Relaxed point defects in Mo2Mg4O9 (P-3c1)

Each is one defect in a periodic cell, named by the atoms that it adds and removes. Nearby atoms may have rearranged, and its site needn't be the most stable one. Unless it was free, the lattice is the bulk crystal's, which may come from another functional.

One Mo vacancy (Mg32Mo15O72, charge -2), loosely relaxed in r2SCAN+rVV10:
119
Lattice="10.3138 0 0 5.1569 8.932 0 0 0 13.5069" pbc="T T T"
Mg 5.102 2.956 0.282
Mg 10.388 2.971 0.273
Mg 7.681 7.523 0.312
Mg 12.925 7.466 0.327
O 0.954 1.369 1.048
O 3.493 0.207 1.109
O 8.612 0.191 1.08
O 8.46 2.98 1.078
O 6.108 4.602 1.125
O 3.545 5.847 1.136
O 8.639 5.834 1.135
O 5.864 7.409 1.118
O 6.087 1.425 1.158
O 3.268 3 1.163
O 11.168 4.659 1.194
O 11.009 7.425 1.219
Mo 7.756 4.423 1.912
Mo 5.133 0 2.076
Mo 12.877 4.516 2.099
Mo 10.26 0.063 2.196
Mg 2.522 1.548 2.449
Mg 7.688 1.515 2.482
Mg 5.174 6.015 2.479
Mg 10.28 5.967 2.619
O 9.514 1.444 3.14
O 1.49 0.083 3.205
O 14.681 7.643 3.197
O 4.311 1.389 3.34
O 12.023 3.147 3.332
O 6.963 3.261 3.312
O 4.213 4.5 3.339
O 7.017 5.776 3.312
O 9.316 7.584 3.31
O 6.715 0.099 3.371
O 9.139 4.486 3.359
O 12.139 5.97 3.355
Mg 5.161 2.97 4.212
Mg 7.513 7.639 4.178
Mg 10.23 2.854 4.314
Mg 13.062 7.629 4.302
Mo 12.871 4.51 4.658
Mo 10.254 8.886 4.659
Mo 7.609 4.799 4.936
O 11.255 4.45 5.534
O 11.118 7.528 5.467
O 5.754 1.503 5.586
O 3.509 3.136 5.561
O 8.497 3.268 5.568
O 8.834 5.867 5.64
O 13.609 5.988 5.577
O 6.6 6.649 5.57
O 8.548 8.792 5.565
O 11.014 1.828 5.718
O 6.005 4.217 5.665
O 13.49 8.783 5.739
Mg 2.437 1.472 6.323
Mg 7.725 1.518 6.301
Mg 5.077 5.927 6.467
Mg 10.517 5.969 6.584
Mg 5.115 2.915 7.043
Mg 7.794 7.406 7.015
Mg 10.342 2.958 7.071
Mg 13.029 7.533 7.086
O 1.698 0.086 7.909
O 7.052 2.909 7.938
O 4.286 4.602 7.94
O 4.576 7.368 7.9
O 9.636 7.381 7.932
O 6.793 0.076 8.039
O 4.203 1.341 7.962
O 9.395 1.362 8.03
O 1.897 2.996 8.015
O 9.473 4.549 7.981
O 12.024 5.901 7.961
O 6.903 5.804 8.063
Mo 0.038 0.006 8.816
Mo 7.778 4.411 8.87
Mo 2.614 4.464 8.87
Mo 10.315 8.917 8.872
Mg 2.614 1.464 9.241
Mg 7.741 1.44 9.271
Mg 5.2 5.938 9.28
Mg 10.328 5.948 9.287
O 0.884 1.384 10.139
O 5.964 7.531 10.146
O 13.853 8.832 10.108
O 8.689 8.88 10.149
O 5.984 1.382 10.175
O 8.554 3.021 10.168
O 3.429 3.06 10.151
O 6.142 4.415 10.152
O 11.309 4.496 10.164
O 3.43 5.844 10.17
O 8.597 5.812 10.194
O 11.084 7.505 10.194
Mg 5.182 2.959 11.027
Mg 10.347 2.972 10.985
Mg 7.733 7.408 11.022
Mg 12.883 7.412 11.032
Mo 10.301 0.005 11.395
Mo 7.747 4.448 11.441
Mo 2.61 4.451 11.439
Mo 10.296 8.92 11.437
O 4.417 1.509 12.321
O 9.58 1.513 12.264
O 11.946 3.086 12.329
O 7.013 5.946 12.33
O 14.502 7.568 12.331
O 6.811 8.756 12.317
O 6.793 3.064 12.361
O 4.273 4.324 12.358
O 9.418 4.304 12.363
O 12.199 5.957 12.359
O 9.345 7.543 12.381
O 11.955 8.742 12.361
Mg 7.724 1.422 13.192
Mg 2.538 1.461 13.21
Mg 5.144 6.031 13.222
Mg 10.34 5.956 13.232

One Mo vacancy (Mg32Mo15O72, charge -4), loosely relaxed in r2SCAN+rVV10:
119
Lattice="10.3138 0 0 5.1569 8.932 0 0 0 13.5069" pbc="T T T"
Mg 10.293 2.943 0.343
Mg 5.155 2.981 0.321
Mg 12.931 7.445 0.341
Mg 7.715 7.48 0.34
O 3.512 0.175 1.109
O 8.634 0.159 1.062
O 0.974 1.374 1.061
O 6.085 1.377 1.143
O 3.3 2.974 1.141
O 8.406 2.955 1.112
O 6.08 4.591 1.139
O 3.55 5.807 1.113
O 5.859 7.403 1.063
O 11.203 4.619 1.2
O 8.706 5.855 1.203
O 11.025 7.398 1.203
Mo 7.752 4.479 2.102
Mo 12.874 4.477 2.1
Mo 10.314 8.914 2.101
Mo 10.312 0.001 2.192
Mg 2.567 1.495 2.436
Mg 7.736 1.478 2.437
Mg 5.166 5.961 2.437
Mg 10.312 5.956 2.61
O 9.542 1.347 3.16
O 14.692 7.591 3.159
O 6.706 8.93 3.16
O 6.755 0.039 3.349
O 4.338 1.384 3.341
O 1.812 3.066 3.349
O 6.944 3.069 3.341
O 9.398 4.314 3.339
O 4.184 4.48 3.341
O 6.902 5.831 3.349
O 12.188 5.982 3.341
O 9.35 7.569 3.34
Mg 5.156 2.977 4.237
Mg 10.342 2.711 4.291
Mg 7.49 7.554 4.29
Mg 13.111 7.602 4.29
Mo 7.795 4.473 4.661
Mo 12.857 4.515 4.661
Mo 10.293 8.878 4.661
O 11.245 4.503 5.494
O 8.594 5.875 5.489
O 11.106 7.487 5.494
O 5.781 1.499 5.597
O 8.662 3.062 5.583
O 3.561 3.176 5.6
O 6.126 4.259 5.599
O 13.645 5.973 5.58
O 8.636 8.83 5.582
O 11.157 1.842 5.747
O 6.33 7.28 5.745
O 13.455 8.743 5.745
Mg 2.553 1.495 6.36
Mg 7.742 1.463 6.363
Mg 5.176 5.974 6.362
Mg 10.314 5.955 6.517
Mg 10.292 2.909 7.041
Mg 5.155 2.98 7.006
Mg 7.685 7.499 7.04
Mg 12.962 7.462 7.04
O 4.17 1.381 7.94
O 7.035 2.924 7.941
O 4.264 4.635 7.939
O 9.436 4.575 7.921
O 11.948 5.888 7.921
O 9.556 7.407 7.923
O 6.769 0.088 8.041
O 1.661 0.165 7.996
O 9.34 1.36 7.996
O 1.842 3.027 8.045
O 6.856 5.825 8.042
O 4.468 7.412 7.996
Mo 0 0.002 8.842
Mo 7.746 4.445 8.848
Mo 5.131 0.004 8.851
Mo 2.591 4.487 8.85
Mg 10.314 5.957 9.247
Mg 2.575 1.503 9.272
Mg 7.727 1.481 9.273
Mg 5.168 5.953 9.271
O 5.945 1.416 10.15
O 3.413 3.08 10.148
O 6.118 4.444 10.149
O 11.129 1.424 10.158
O 8.559 3.064 10.151
O 11.286 4.528 10.17
O 8.587 5.829 10.169
O 13.696 5.883 10.151
O 5.979 7.517 10.157
O 11.069 7.515 10.168
O 8.684 8.924 10.151
O 13.832 8.929 10.157
Mg 5.159 2.98 11.028
Mg 10.325 2.998 11.025
Mg 7.746 7.427 11.024
Mg 12.872 7.445 11.026
Mo 0.001 0.002 11.414
Mo 5.149 0.008 11.435
Mo 2.589 4.47 11.436
Mo 7.735 4.458 11.439
O 4.421 1.523 12.325
O 9.6 1.526 12.309
O 6.788 3.069 12.325
O 11.943 3.112 12.33
O 4.265 4.345 12.327
O 7.039 5.971 12.332
O 14.51 7.554 12.311
O 6.835 8.788 12.311
O 11.963 8.785 12.335
O 9.406 4.324 12.366
O 12.183 5.986 12.365
O 9.358 7.558 12.362
Mg 2.549 1.484 13.233
Mg 7.755 1.466 13.232
Mg 5.168 5.984 13.232
Mg 10.314 5.955 13.268

One O vacancy (Mg32Mo16O71, charge +2), loosely relaxed in r2SCAN+rVV10:
119
Lattice="10.3138 0 0 5.1569 8.932 0 0 0 13.5069" pbc="T T T"
Mg 5.152 2.998 0.279
Mg 10.296 3.014 0.266
Mg 7.805 7.438 0.256
Mg 12.847 7.411 0.258
O 3.276 2.987 1.132
O 8.59 0.129 1.211
O 3.446 0.158 1.187
O 6.082 1.391 1.193
O 8.449 2.936 1.192
O 6.068 4.632 1.179
O 11.224 4.614 1.17
O 8.685 5.816 1.163
O 3.552 5.867 1.188
O 5.955 7.448 1.216
O 10.99 7.428 1.177
O 0.947 1.324 1.271
Mo 15.423 8.885 1.946
Mo 5.158 0.011 2.084
Mo 7.724 4.459 2.084
Mo 12.881 4.499 2.081
Mg 2.632 1.581 2.429
Mg 7.727 1.495 2.534
Mg 5.152 5.945 2.546
Mg 10.286 5.965 2.5
O 14.679 7.629 3.342
O 9.522 1.302 3.405
O 4.295 1.368 3.395
O 1.773 3.061 3.36
O 6.913 3.059 3.384
O 4.178 4.457 3.373
O 9.331 4.474 3.376
O 6.936 5.873 3.386
O 12.067 5.871 3.366
O 9.455 7.563 3.355
O 11.921 8.931 3.374
Mg 5.132 2.966 4.248
Mg 10.306 2.988 4.204
Mg 12.883 7.437 4.215
Mg 7.792 7.35 4.322
Mo 7.723 4.433 4.669
Mo 12.883 4.471 4.663
Mo 10.317 8.923 4.666
Mo 10.26 0.048 4.807
O 11.113 1.482 5.531
O 6.103 7.608 5.478
O 13.745 8.802 5.54
O 5.833 1.505 5.574
O 3.529 3.112 5.584
O 8.712 3.066 5.563
O 6.066 4.323 5.575
O 11.225 4.3 5.572
O 8.434 5.944 5.621
O 13.604 5.994 5.557
O 11.241 7.541 5.558
O 8.605 8.772 5.563
Mg 2.648 1.492 6.494
Mg 7.691 1.522 6.492
Mg 5.137 5.919 6.485
Mg 10.31 5.933 6.471
Mg 5.152 2.987 7.066
Mg 10.311 3.014 7.082
Mg 7.791 7.432 7.111
Mg 12.863 7.41 7.078
O 1.664 0.127 7.914
O 6.829 0.145 7.908
O 4.21 1.37 7.926
O 9.374 1.366 7.896
O 1.873 2.941 7.922
O 7.025 2.959 7.916
O 4.234 4.61 7.925
O 9.391 4.616 7.931
O 6.768 5.842 7.911
O 11.928 5.811 7.918
O 4.452 7.425 7.89
O 9.639 7.419 7.928
Mo 5.169 0.004 8.848
Mo 7.73 4.472 8.847
Mo 5.162 8.929 8.842
Mo 2.576 4.454 8.851
Mg 2.577 1.483 9.262
Mg 7.745 1.489 9.25
Mg 5.15 5.957 9.255
Mg 10.32 5.956 9.266
O 3.554 0.001 10.13
O 8.71 0.002 10.129
O 5.981 1.391 10.129
O 11.113 1.397 10.127
O 3.382 3.059 10.134
O 8.534 3.072 10.128
O 6.121 4.473 10.125
O 11.278 4.461 10.133
O 8.536 5.874 10.123
O 13.691 5.859 10.129
O 5.958 7.535 10.13
O 11.14 7.541 10.128
Mg 5.165 2.977 10.992
Mg 10.308 2.975 11.002
Mg 7.735 7.45 10.996
Mg 12.904 7.444 11.006
Mo 0.007 0.002 11.413
Mo 2.575 4.46 11.41
Mo 7.735 4.478 11.406
Mo 10.328 8.929 11.41
O 4.482 1.513 12.33
O 6.773 3.122 12.34
O 11.928 3.092 12.344
O 4.236 4.316 12.328
O 9.393 4.321 12.331
O 7.03 5.99 12.335
O 12.184 5.975 12.34
O 9.37 7.562 12.331
O 6.823 8.805 12.342
O 11.988 8.787 12.35
O 9.612 1.508 12.368
O 14.533 7.568 12.359
Mg 2.634 1.499 13.146
Mg 7.71 1.522 13.179
Mg 5.156 5.92 13.176
Mg 10.311 5.944 13.191

One O vacancy (Mg32Mo16O71, charge +4), loosely relaxed in r2SCAN+rVV10:
119
Lattice="10.3138 0 0 5.1569 8.932 0 0 0 13.5069" pbc="T T T"
Mg 5.185 2.971 0.317
Mg 10.244 2.995 0.301
Mg 7.801 7.441 0.27
Mg 12.849 7.466 0.295
O 3.279 2.988 1.123
O 3.444 0.154 1.185
O 8.597 0.157 1.206
O 6.081 1.371 1.196
O 8.424 2.938 1.2
O 6.052 4.645 1.169
O 11.217 4.594 1.16
O 8.673 5.822 1.162
O 3.531 5.872 1.183
O 5.943 7.441 1.197
O 10.982 7.415 1.178
O 0.945 1.321 1.275
Mo 15.421 8.877 1.95
Mo 5.157 0.001 2.096
Mo 7.71 4.46 2.086
Mo 12.873 4.497 2.08
Mg 2.627 1.579 2.438
Mg 7.717 1.497 2.542
Mg 10.279 5.963 2.51
Mg 5.143 5.939 2.558
O 14.683 7.634 3.336
O 4.284 1.349 3.403
O 9.518 1.311 3.408
O 1.774 3.066 3.362
O 6.888 3.066 3.38
O 4.165 4.448 3.37
O 9.315 4.485 3.38
O 6.924 5.866 3.391
O 12.061 5.86 3.366
O 9.448 7.56 3.359
O 11.927 8.92 3.373
Mg 5.114 2.956 4.24
Mg 10.305 3.003 4.189
Mg 12.888 7.428 4.202
Mg 7.783 7.348 4.322
Mo 7.704 4.429 4.671
Mo 12.882 4.473 4.664
Mo 10.322 8.906 4.659
Mo 10.265 0.08 4.797
O 11.11 1.503 5.549
O 6.102 7.636 5.471
O 13.746 8.797 5.536
O 5.828 1.497 5.57
O 3.512 3.106 5.596
O 8.7 3.057 5.551
O 6.046 4.318 5.584
O 11.225 4.31 5.584
O 8.394 5.942 5.632
O 13.618 5.985 5.561
O 11.247 7.526 5.557
O 8.621 8.742 5.583
Mg 10.257 5.939 6.431
Mg 5.185 5.97 6.44
Mg 2.671 1.442 6.462
Mg 7.687 1.513 6.478
Mg 5.199 2.94 7.018
Mg 10.235 3.004 7.025
Mg 12.894 7.483 7.025
Mg 7.804 7.439 7.115
O 1.678 0.147 7.923
O 6.825 0.157 7.9
O 4.203 1.397 7.948
O 9.378 1.352 7.893
O 1.857 2.984 7.89
O 7.047 2.966 7.911
O 4.22 4.584 7.889
O 9.42 4.622 7.94
O 11.983 5.816 7.89
O 6.765 5.85 7.93
O 4.453 7.409 7.901
O 9.658 7.407 7.94
Mo 2.586 4.454 8.638
Mo 0.022 0.002 8.84
Mo 7.724 4.484 8.843
Mo 10.329 8.928 8.846
Mg 2.602 1.499 9.301
Mg 7.752 1.492 9.25
Mg 10.331 5.938 9.3
Mg 5.134 5.967 9.292
O 3.563 0.014 10.137
O 5.981 1.381 10.124
O 11.131 1.423 10.128
O 8.544 3.09 10.116
O 3.306 3.211 10.13
O 6.094 4.462 10.119
O 11.451 4.464 10.136
O 3.303 5.719 10.134
O 8.562 5.855 10.134
O 5.95 7.537 10.136
O 11.165 7.525 10.128
O 13.885 8.929 10.119
Mg 5.15 2.961 10.955
Mg 10.307 3 10.965
Mg 7.743 7.447 10.985
Mg 12.933 7.44 10.969
Mo 0.013 0.015 11.414
Mo 7.72 4.47 11.405
Mo 10.341 8.92 11.411
Mo 12.888 4.466 11.626
O 4.48 1.533 12.31
O 6.764 3.117 12.333
O 9.413 4.307 12.321
O 7.039 5.985 12.322
O 9.372 7.569 12.328
O 14.52 7.557 12.343
O 6.82 8.796 12.341
O 11.998 8.768 12.347
O 9.628 1.52 12.362
O 11.982 3.091 12.375
O 4.215 4.353 12.364
O 12.166 5.938 12.38
Mg 2.675 1.424 13.196
Mg 7.71 1.515 13.176
Mg 10.23 5.944 13.241
Mg 5.202 5.984 13.232

One O vacancy (Mg32Mo16O71, charge +1, atomic moments summing to 0.9 μB), loosely relaxed in r2SCAN+rVV10:
119
Lattice="10.3138 0 0 5.1569 8.932 0 0 0 13.5069" pbc="T T T"
Mg 5.157 3.006 0.29
Mg 10.3 3.017 0.27
Mg 7.795 7.448 0.272
Mg 12.85 7.431 0.272
O 3.282 2.994 1.137
O 3.435 0.173 1.175
O 8.561 0.155 1.198
O 0.956 1.353 1.24
O 6.07 1.396 1.194
O 8.445 2.953 1.194
O 6.067 4.647 1.173
O 11.219 4.624 1.169
O 8.682 5.829 1.163
O 3.546 5.877 1.186
O 10.984 7.431 1.182
O 5.942 7.455 1.204
Mo 15.423 8.922 1.937
Mo 5.145 0.012 2.094
Mo 7.726 4.462 2.092
Mo 12.88 4.51 2.083
Mg 2.627 1.583 2.427
Mg 7.71 1.493 2.532
Mg 5.159 5.971 2.542
Mg 10.278 5.975 2.507
O 1.779 3.073 3.348
O 14.676 7.642 3.318
O 9.48 1.331 3.369
O 4.285 1.37 3.398
O 6.889 3.068 3.376
O 4.178 4.471 3.368
O 9.339 4.475 3.379
O 6.939 5.869 3.391
O 12.065 5.883 3.365
O 9.419 7.572 3.355
O 11.908 8.926 3.372
Mg 10.312 2.954 4.199
Mg 12.9 7.449 4.219
Mg 5.121 2.969 4.251
Mg 7.755 7.355 4.358
Mo 7.726 4.423 4.668
Mo 12.88 4.475 4.663
Mo 10.309 8.913 4.665
Mo 10.299 0.033 4.755
O 11.159 1.505 5.509
O 8.701 3.054 5.549
O 5.831 1.502 5.573
O 3.527 3.117 5.584
O 6.067 4.319 5.583
O 11.221 4.304 5.567
O 8.434 5.934 5.623
O 13.615 5.979 5.555
O 11.23 7.53 5.554
O 6.132 7.58 5.608
O 8.613 8.765 5.58
O 13.742 8.751 5.556
Mg 2.638 1.483 6.472
Mg 7.714 1.473 6.457
Mg 5.16 5.944 6.476
Mg 10.305 5.927 6.464
Mg 10.33 2.978 7.041
Mg 12.883 7.42 7.042
Mg 5.165 2.983 7.054
Mg 7.756 7.436 7.091
O 1.666 0.139 7.942
O 6.822 0.134 7.908
O 4.21 1.37 7.925
O 9.378 1.353 7.895
O 1.878 2.947 7.925
O 7.042 2.943 7.903
O 4.244 4.611 7.923
O 9.407 4.588 7.926
O 6.78 5.827 7.937
O 11.938 5.823 7.914
O 4.446 7.418 7.923
O 9.619 7.414 7.929
Mo 2.582 4.458 8.841
Mo 7.742 4.459 8.837
Mo 5.164 8.921 8.847
Mo 10.321 8.929 8.842
Mg 7.747 1.485 9.24
Mg 2.578 1.489 9.264
Mg 5.157 5.946 9.263
Mg 10.324 5.951 9.255
O 3.55 0.001 10.13
O 8.709 0.009 10.137
O 5.978 1.388 10.125
O 11.11 1.403 10.133
O 3.386 3.065 10.136
O 8.534 3.065 10.133
O 6.129 4.453 10.126
O 11.285 4.464 10.133
O 8.549 5.861 10.126
O 13.695 5.86 10.133
O 5.962 7.525 10.139
O 11.136 7.536 10.128
Mg 5.166 2.971 11
Mg 10.308 2.978 11.006
Mg 7.74 7.442 10.998
Mg 12.904 7.445 11.008
Mo 0.009 0.002 11.412
Mo 2.579 4.465 11.419
Mo 7.735 4.474 11.414
Mo 10.324 8.927 11.406
O 4.477 1.513 12.326
O 6.778 3.109 12.346
O 11.934 3.091 12.344
O 4.243 4.324 12.331
O 9.397 4.319 12.336
O 7.027 5.988 12.329
O 12.182 5.979 12.342
O 9.367 7.563 12.332
O 6.827 8.803 12.337
O 11.982 8.785 12.347
O 9.614 1.508 12.368
O 14.528 7.572 12.36
Mg 2.633 1.495 13.16
Mg 7.712 1.507 13.198
Mg 5.157 5.933 13.195
Mg 10.306 5.947 13.205

One interstitial Mg atom (Mg33Mo16O72, charge +2), loosely relaxed in r2SCAN+rVV10:
121
Lattice="10.3138 0 0 5.1569 8.932 0 0 0 13.5069" pbc="T T T"
Mg 5.157 2.977 0.289
Mg 10.331 3.027 0.324
Mg 7.767 7.403 0.324
Mg 12.838 7.433 0.325
O 3.471 0.142 1.16
O 8.711 0.109 1.208
O 0.892 1.331 1.211
O 6.11 1.365 1.165
O 8.454 2.935 1.163
O 3.283 2.954 1.165
O 6.074 4.611 1.163
O 11.243 4.634 1.165
O 8.702 5.81 1.165
O 3.542 5.852 1.161
O 10.992 7.42 1.165
O 5.861 7.491 1.208
Mo 5.148 0.007 2.078
Mo 2.587 4.467 2.078
Mo 7.731 4.456 2.078
Mo 10.31 0.002 2.437
Mg 2.574 1.501 2.471
Mg 7.721 1.479 2.472
Mg 5.17 5.949 2.47
Mg 10.313 5.955 2.504
O 4.33 1.389 3.369
O 6.942 3.057 3.368
O 12.064 3.067 3.372
O 4.194 4.484 3.368
O 9.337 4.462 3.368
O 6.939 5.88 3.371
O 12.096 5.856 3.368
O 9.509 7.547 3.368
O 11.937 8.911 3.372
O 1.619 0.05 3.487
O 9.453 1.378 3.487
O 4.396 7.499 3.488
Mg 5.156 2.977 4.223
Mg 10.308 3.012 4.266
Mg 7.768 7.429 4.267
Mg 12.866 7.421 4.267
Mo 5.163 0.007 4.658
Mo 2.581 4.458 4.657
Mo 7.727 4.467 4.658
Mo 0 0.001 4.903
O 5.855 1.518 5.562
O 3.545 3.103 5.562
O 8.704 3.113 5.587
O 6.071 4.312 5.562
O 11.23 4.328 5.586
O 8.445 5.975 5.588
O 13.578 5.979 5.589
O 11.265 7.56 5.587
O 8.661 8.769 5.588
O 11.043 1.524 5.652
O 6.114 7.541 5.659
O 13.788 8.797 5.653
Mg 2.656 1.503 6.451
Mg 7.685 1.546 6.451
Mg 5.131 5.881 6.451
Mg 10.312 5.954 6.452
Mg 5.157 2.976 7.051
Mg 10.338 3.05 7.053
Mg 7.785 7.385 7.053
Mg 12.814 7.426 7.053
O 9.356 1.389 7.846
O 1.68 0.134 7.851
O 6.809 0.161 7.915
O 4.205 1.37 7.916
O 1.891 2.952 7.914
O 7.024 2.956 7.915
O 4.239 4.603 7.917
O 9.397 4.619 7.941
O 6.766 5.818 7.916
O 11.924 5.827 7.94
O 4.427 7.408 7.853
O 9.615 7.413 7.941
Mo 5.155 8.931 8.607
Mo 7.742 4.464 8.845
Mo 12.889 4.473 8.844
Mo 10.306 8.924 8.845
Mg 2.604 1.51 9.235
Mg 7.701 1.502 9.235
Mg 5.161 5.918 9.237
Mg 10.314 5.953 9.279
O 11.074 1.436 10.012
O 6.019 7.549 10.013
O 13.846 8.88 10.014
O 3.532 0.02 10.13
O 5.96 1.385 10.134
O 3.373 3.075 10.135
O 8.531 3.05 10.131
O 11.277 4.448 10.134
O 6.133 4.469 10.134
O 3.404 5.864 10.13
O 8.528 5.874 10.134
O 11.139 7.541 10.133
Mg 5.156 2.976 10.997
Mg 10.3 2.983 11.031
Mg 12.894 7.429 11.029
Mg 7.749 7.451 11.029
Mo 5.159 8.929 11.056
Mo 7.739 4.475 11.423
Mo 12.883 4.464 11.424
Mo 10.322 8.924 11.422
O 9.609 1.438 12.289
O 4.478 1.511 12.335
O 6.768 3.121 12.335
O 11.928 3.079 12.34
O 4.227 4.298 12.335
O 9.395 4.32 12.338
O 7.016 5.996 12.337
O 12.186 5.977 12.336
O 9.36 7.566 12.335
O 14.579 7.601 12.287
O 6.757 8.823 12.29
O 11.998 8.789 12.34
Mg 2.632 1.497 13.175
Mg 7.703 1.528 13.176
Mg 5.139 5.905 13.177
Mg 10.313 5.954 13.212
Mg 0 0 13.504

One interstitial Mg atom (Mg33Mo16O72, charge +1, atomic moments summing to 0.9 μB), loosely relaxed in r2SCAN+rVV10:
121
Lattice="10.3138 0 0 5.1569 8.932 0 0 0 13.5069" pbc="T T T"
Mg 5.158 2.976 0.288
Mg 10.334 3.021 0.32
Mg 7.76 7.412 0.324
Mg 12.845 7.444 0.326
O 3.477 0.144 1.168
O 8.691 0.115 1.179
O 0.906 1.345 1.202
O 6.109 1.366 1.166
O 8.456 2.946 1.165
O 3.287 2.958 1.178
O 6.069 4.615 1.17
O 11.245 4.638 1.157
O 8.699 5.812 1.162
O 3.536 5.854 1.164
O 10.993 7.422 1.164
O 5.871 7.486 1.207
Mo 5.146 0.008 2.089
Mo 2.59 4.469 2.086
Mo 7.727 4.456 2.085
Mo 10.319 0.016 2.434
Mg 2.566 1.499 2.481
Mg 7.733 1.469 2.465
Mg 5.165 5.978 2.479
Mg 10.313 5.953 2.499
O 4.333 1.4 3.369
O 6.94 3.051 3.365
O 12.05 3.077 3.368
O 4.201 4.497 3.372
O 9.338 4.464 3.37
O 6.94 5.883 3.371
O 12.091 5.857 3.371
O 9.511 7.539 3.371
O 11.933 8.913 3.372
O 1.649 0.066 3.516
O 9.431 1.368 3.513
O 4.373 7.512 3.505
Mg 5.158 2.981 4.224
Mg 10.301 3 4.271
Mg 7.764 7.435 4.269
Mg 12.868 7.429 4.276
Mo 5.162 0.01 4.651
Mo 2.578 4.456 4.653
Mo 7.724 4.469 4.652
Mo 5.165 8.927 4.894
O 5.858 1.521 5.562
O 3.538 3.095 5.554
O 8.696 3.123 5.589
O 6.068 4.315 5.561
O 11.226 4.331 5.59
O 8.444 5.975 5.588
O 13.567 5.971 5.594
O 11.263 7.563 5.588
O 8.672 8.769 5.59
O 11.033 1.538 5.654
O 6.119 7.526 5.652
O 13.781 8.791 5.668
Mg 2.638 1.492 6.448
Mg 7.699 1.536 6.447
Mg 5.127 5.891 6.451
Mg 10.311 5.958 6.453
Mg 5.158 2.973 7.05
Mg 10.342 3.04 7.052
Mg 7.771 7.395 7.056
Mg 12.831 7.438 7.055
O 1.687 0.14 7.835
O 6.798 0.162 7.912
O 4.207 1.368 7.913
O 9.351 1.404 7.852
O 1.902 2.96 7.908
O 7.025 2.956 7.914
O 4.243 4.6 7.912
O 9.401 4.616 7.941
O 6.773 5.808 7.913
O 11.932 5.836 7.948
O 4.437 7.395 7.85
O 9.611 7.41 7.94
Mo 10.305 0.004 8.616
Mo 7.745 4.462 8.849
Mo 12.891 4.474 8.849
Mo 10.307 8.922 8.851
Mg 2.602 1.502 9.225
Mg 7.705 1.497 9.233
Mg 5.169 5.93 9.231
Mg 10.311 5.949 9.278
O 11.098 1.421 9.996
O 6.042 7.56 9.988
O 13.816 8.865 9.984
O 3.536 0.018 10.13
O 5.958 1.392 10.131
O 8.529 3.049 10.131
O 3.379 3.074 10.13
O 11.269 4.435 10.13
O 6.131 4.467 10.132
O 3.419 5.854 10.134
O 8.529 5.879 10.136
O 11.136 7.53 10.133
Mg 5.156 2.978 11.002
Mg 10.305 2.953 11.023
Mg 12.903 7.431 11.02
Mg 7.737 7.462 11.037
Mo 5.15 8.914 11.059
Mo 7.742 4.475 11.418
Mo 12.879 4.461 11.415
Mo 10.323 8.923 11.413
O 9.599 1.442 12.292
O 4.477 1.509 12.337
O 6.77 3.119 12.339
O 11.933 3.076 12.338
O 4.224 4.293 12.344
O 9.4 4.316 12.331
O 7.013 5.985 12.336
O 12.182 5.973 12.324
O 9.361 7.564 12.335
O 14.564 7.587 12.298
O 6.777 8.817 12.321
O 11.993 8.788 12.333
Mg 2.625 1.487 13.174
Mg 7.711 1.519 13.177
Mg 5.135 5.91 13.18
Mg 10.311 5.955 13.214
Mg 0 -0.001 13.504
